Relaxed surfaces of Mo3B2 (P4/mbm)

Miller indices refer to the conventional cell with roughly a = 6.0 Å, c = 3.2 Å. A slab's termination, or an adsorbate's site, needn't be the most stable one. Unless it was free, the lattice is the bulk crystal's, which may come from another functional.

A (001) slab (12 B and 18 Mo atoms), relaxed in RPBE with the first 14 atoms held:
30
Lattice="6.0538 0 0 0 6.0538 0 0 0 22.4996" pbc="T T F"
Mo 1.967 1.06 6.17
Mo 4.994 1.967 6.17
Mo 1.06 4.087 6.17
Mo 4.087 4.994 6.17
Mo 0 0 7.521
Mo 3.027 3.027 7.521
B 3.707 0.68 7.571
B 0.68 2.347 7.571
B 5.374 3.707 7.571
B 2.347 5.374 7.571
Mo 1.983 1.044 9.208
Mo 5.01 1.983 9.208
Mo 1.044 4.071 9.208
Mo 4.071 5.01 9.208
Mo 0 0 10.739
Mo 3.027 3.027 10.739
B 3.7 0.673 10.785
B 0.673 2.354 10.785
B 5.381 3.7 10.785
B 2.354 5.381 10.785
Mo 1.937 1.09 12.396
Mo 4.964 1.937 12.396
Mo 1.09 4.117 12.396
Mo 4.117 4.964 12.396
B 3.662 0.635 13.81
B 0.635 2.392 13.81
B 5.419 3.662 13.81
B 2.392 5.419 13.81
Mo 0 0 13.904
Mo 3.027 3.027 13.904

A (001) slab (12 B and 18 Mo atoms), relaxed in RPBE with the first 16 atoms held:
30
Lattice="6.0538 0 0 0 6.0538 0 0 0 22.4996" pbc="T T F"
Mo 0 0 6.07
Mo 3.027 3.027 6.07
B 3.664 0.637 6.168
B 0.637 2.39 6.168
B 5.417 3.664 6.168
B 2.39 5.417 6.168
Mo 1.941 1.086 7.585
Mo 4.968 1.941 7.585
Mo 1.086 4.113 7.585
Mo 4.113 4.968 7.585
Mo 0 0 9.208
B 3.71 0.683 9.208
B 0.683 2.344 9.208
Mo 3.027 3.027 9.208
B 5.371 3.71 9.208
B 2.344 5.371 9.208
Mo 1.977 1.05 10.768
Mo 5.004 1.977 10.768
Mo 1.05 4.077 10.768
Mo 4.077 5.004 10.768
B 3.706 0.679 12.411
B 0.679 2.348 12.411
B 5.375 3.706 12.411
B 2.348 5.375 12.411
Mo 0 0 12.463
Mo 3.027 3.027 12.463
Mo 1.967 1.06 13.813
Mo 4.994 1.967 13.813
Mo 1.06 4.087 13.813
Mo 4.087 4.994 13.813

A (001) slab with C added as an adsorbate (12 B, 1 C and 18 Mo atoms), relaxed in RPBE with the first 16 atoms held:
31
Lattice="6.0538 0 0 0 6.0538 0 0 0 22.4996" pbc="T T F"
Mo 0 0 6.07
Mo 3.027 3.027 6.07
B 3.664 0.637 6.168
B 0.637 2.39 6.168
B 5.417 3.664 6.168
B 2.39 5.417 6.168
Mo 1.941 1.086 7.585
Mo 4.968 1.941 7.585
Mo 1.086 4.113 7.585
Mo 4.113 4.968 7.585
Mo 0 0 9.208
B 3.71 0.683 9.208
B 0.683 2.344 9.208
Mo 3.027 3.027 9.208
B 5.371 3.71 9.208
B 2.344 5.371 9.208
Mo 2.002 1.066 10.76
Mo 4.988 2.002 10.76
Mo 1.066 4.052 10.76
Mo 4.052 4.988 10.76
Mo 0 0 12.283
B 3.686 0.692 12.434
B 0.692 2.367 12.434
B 5.362 3.686 12.434
B 2.368 5.362 12.434
Mo 3.027 3.027 12.497
Mo 1.864 0.994 13.854
Mo 5.059 1.865 13.854
Mo 0.995 4.189 13.853
Mo 4.189 5.059 13.853
C 0 0 14.491

A (001) slab with O added as an adsorbate (12 B, 18 Mo and 1 O atoms), relaxed in RPBE with the first 16 atoms held:
31
Lattice="6.0538 0 0 0 6.0538 0 0 0 22.4996" pbc="T T F"
Mo 0 0 6.07
Mo 3.027 3.027 6.07
B 3.664 0.637 6.168
B 0.637 2.39 6.168
B 5.417 3.664 6.168
B 2.39 5.417 6.168
Mo 1.941 1.086 7.585
Mo 4.968 1.941 7.585
Mo 1.086 4.113 7.585
Mo 4.113 4.968 7.585
Mo 0 0 9.208
B 3.71 0.683 9.208
B 0.683 2.344 9.208
Mo 3.027 3.027 9.208
B 5.371 3.71 9.208
B 2.344 5.371 9.208
Mo 1.978 1.049 10.756
Mo 5.002 1.976 10.771
Mo 1.051 4.079 10.771
Mo 4.082 4.998 10.759
B 0.688 2.34 12.322
B 3.679 0.701 12.402
B 5.369 3.711 12.431
B 2.327 5.402 12.402
Mo 3.039 3.043 12.461
Mo 6.038 6.042 12.461
Mo 4.033 5.048 13.797
Mo 1.914 1.112 13.862
Mo 5.118 1.952 13.861
Mo 1.074 3.963 13.861
O 0.639 2.388 15.109

A (001) slab with O added as an adsorbate (12 B, 18 Mo and 1 O atoms), relaxed in RPBE with the first 16 atoms held:
31
Lattice="6.0538 0 0 0 6.0538 0 0 0 22.4996" pbc="T T F"
Mo 0 0 6.07
Mo 3.027 3.027 6.07
B 3.664 0.637 6.168
B 0.637 2.39 6.168
B 5.417 3.664 6.168
B 2.39 5.417 6.168
Mo 1.941 1.086 7.585
Mo 4.968 1.941 7.585
Mo 1.086 4.113 7.585
Mo 4.113 4.968 7.585
Mo 0 0 9.208
B 3.71 0.683 9.208
B 0.683 2.344 9.208
Mo 3.027 3.027 9.208
B 5.371 3.71 9.208
B 2.344 5.371 9.208
Mo 1.97 1.057 10.753
Mo 5.006 1.979 10.786
Mo 1.047 4.074 10.786
Mo 4.083 4.997 10.753
B 3.704 0.677 12.371
B 0.697 2.33 12.389
B 5.357 3.724 12.389
B 2.35 5.377 12.371
Mo 0 0 12.459
Mo 3.027 3.027 12.459
Mo 2.004 1.023 13.791
Mo 4.05 5.031 13.791
Mo 5.055 2.029 13.882
Mo 0.998 4.025 13.882
O 0 3.027 15.255
